Relaxed surfaces of PaCuSi (P63/mmc)

Miller indices refer to the conventional cell with roughly a = 4.0 Å, c = 7.9 Å. A slab's termination, or an adsorbate's site, needn't be the most stable one. Unless it was free, the lattice is the bulk crystal's, which may come from another functional.

A (10-12) slab (10 Cu, 10 Pa and 10 Si atoms), relaxed in r2SCAN:
30
Lattice="3.9913 0 0 0 10.5209 0 0 0 26.791" pbc="T T F"
Si 1.996 3.883 7.856
Cu 0 9.204 7.938
Pa 1.996 0.696 8.301
Pa 0 5.917 8.281
Si 1.996 8.148 8.485
Cu 0 2.985 8.586
Si 0 1.454 10.348
Cu 1.996 6.724 10.358
Pa 0 8.947 10.746
Pa 1.996 3.677 10.831
Cu 1.996 0.662 11.184
Si 0 5.936 11.223
Si 1.996 9.698 12.933
Cu 0 4.453 12.991
Pa 0 1.436 13.395
Pa 1.996 6.696 13.395
Cu 0 8.939 13.8
Si 1.996 3.694 13.858
Cu 1.996 2.209 15.607
Si 0 7.456 15.568
Pa 0 4.445 16.045
Pa 1.996 9.715 15.96
Si 0 1.418 16.443
Cu 1.996 6.668 16.433
Cu 0 10.407 18.205
Si 1.996 5.244 18.306
Pa 1.996 2.175 18.49
Pa 0 7.475 18.51
Cu 0 4.188 18.853
Si 1.996 9.509 18.935

A (0001) slab (4 Cu, 4 Pa and 4 Si atoms), relaxed in r2SCAN with the first 6 atoms held:
12
Lattice="3.9913 0 0 -1.9957 3.4566 0 0 0 29.3788" pbc="T T F"
Pa 0 0 11.715
Cu 1.996 1.152 13.698
Si 0 2.304 13.698
Pa 0 0 15.681
Si 1.996 1.152 17.663
Cu 0 2.304 17.663
Pa 0 0 7.869
Cu 0 2.304 9.604
Si 1.996 1.152 9.765
Pa 0 0 19.717
Si 0 2.304 21.394
Cu 1.996 1.152 21.583

A (10-13) slab (20 Cu, 20 Pa and 20 Si atoms), relaxed in r2SCAN:
60
Lattice="3.9913 0 0 0 26.1097 0 0 0 25.9993" pbc="T T F"
Pa 0 2.374 8.016
Si 0 5.565 8.122
Si 1.996 18.851 8.148
Cu 1.996 4.462 8.482
Cu 0 17.728 8.674
Pa 0 20.683 8.81
Pa 1.996 7.454 8.969
Cu 0 23.938 9.071
Cu 1.996 10.733 9.286
Si 1.996 22.782 9.485
Si 0 9.584 9.604
Pa 1.996 25.861 9.796
Pa 0 12.635 9.999
Si 0 15.746 10.019
Si 1.996 2.768 10.082
Cu 0 1.781 10.71
Cu 1.996 14.826 10.73
Pa 1.996 17.791 10.84
Pa 0 4.807 10.979
Cu 1.996 21.009 11.075
Cu 0 7.877 11.215
Si 0 19.99 11.69
Pa 0 23.067 11.819
Si 1.996 6.916 11.862
Pa 1.996 9.95 11.987
Si 0 26.083 12.09
Si 1.996 12.992 12.174
Cu 1.996 25.142 12.714
Cu 0 12.052 12.852
Pa 1.996 2.072 13
Pa 0 15.127 13
Cu 0 18.202 13.147
Cu 1.996 5.112 13.286
Si 1.996 17.262 13.826
Si 0 4.171 13.909
Pa 1.996 20.304 14.012
Si 1.996 23.338 14.138
Pa 0 7.187 14.18
Si 0 10.264 14.309
Cu 0 22.377 14.784
Cu 1.996 9.245 14.924
Pa 0 25.447 15.02
Pa 1.996 12.463 15.16
Cu 0 2.363 15.289
Cu 1.996 15.428 15.27
Si 1.996 1.376 15.917
Si 0 14.508 15.98
Pa 0 17.619 16
Pa 1.996 4.393 16.203
Si 0 20.67 16.395
Si 1.996 7.472 16.515
Cu 1.996 19.521 16.713
Cu 0 6.316 16.928
Pa 1.996 22.8 17.03
Pa 0 9.571 17.189
Cu 0 12.526 17.325
Cu 1.996 25.792 17.517
Si 1.996 11.403 17.851
Si 0 24.689 17.877
Pa 0 1.77 17.983

A (20-23) slab (16 Cu, 16 Pa and 16 Si atoms), relaxed in r2SCAN with the first 19 atoms held:
48
Lattice="3.9913 0 0 1.9957 18.9504 0 0 0 27.3138" pbc="T T F"
Pa 1.996 15.167 11.487
Si 3.991 17.457 11.608
Cu 1.996 7.667 12.09
Pa 3.991 9.957 12.21
Cu 1.996 12.247 12.331
Si 3.991 2.457 12.813
Pa 1.996 4.747 12.934
Si 3.991 7.037 13.054
Cu 3.991 16.196 13.536
Pa 1.996 18.486 13.657
Cu 1.996 1.826 13.777
Si 1.996 10.986 14.26
Pa 3.991 13.276 14.38
Si 1.996 15.566 14.501
Cu 3.991 5.776 14.983
Pa 1.996 8.066 15.103
Cu 3.991 10.356 15.224
Si 1.996 0.565 15.706
Pa 3.991 2.855 15.827
Cu 1.996 1.2 7.869
Pa 3.991 3.118 8.153
Si 1.996 14.905 8.516
Si 3.991 0.247 8.611
Pa 3.991 16.981 8.707
Cu 3.991 9.829 9.365
Pa 1.996 11.847 9.441
Cu 3.991 14.14 9.395
Si 1.996 4.465 9.833
Si 1.996 8.862 10.066
Pa 3.991 6.651 10.173
Pa 1.996 1.431 10.731
Cu 1.996 18.092 10.654
Cu 3.991 3.75 10.899
Si 3.991 12.88 11.365
Si 1.996 5.138 15.949
Cu 1.996 14.261 16.446
Pa 3.991 16.591 16.507
Cu 1.996 18.815 16.623
Si 3.991 9.177 17.244
Pa 1.996 11.425 17.175
Si 3.991 13.515 17.364
Cu 1.996 3.883 17.92
Pa 3.991 6.185 17.863
Cu 1.996 8.216 17.937
Pa 1.996 1.025 18.608
Si 1.996 17.762 18.679
Si 3.991 3.094 18.785
Cu 3.991 16.919 19.307
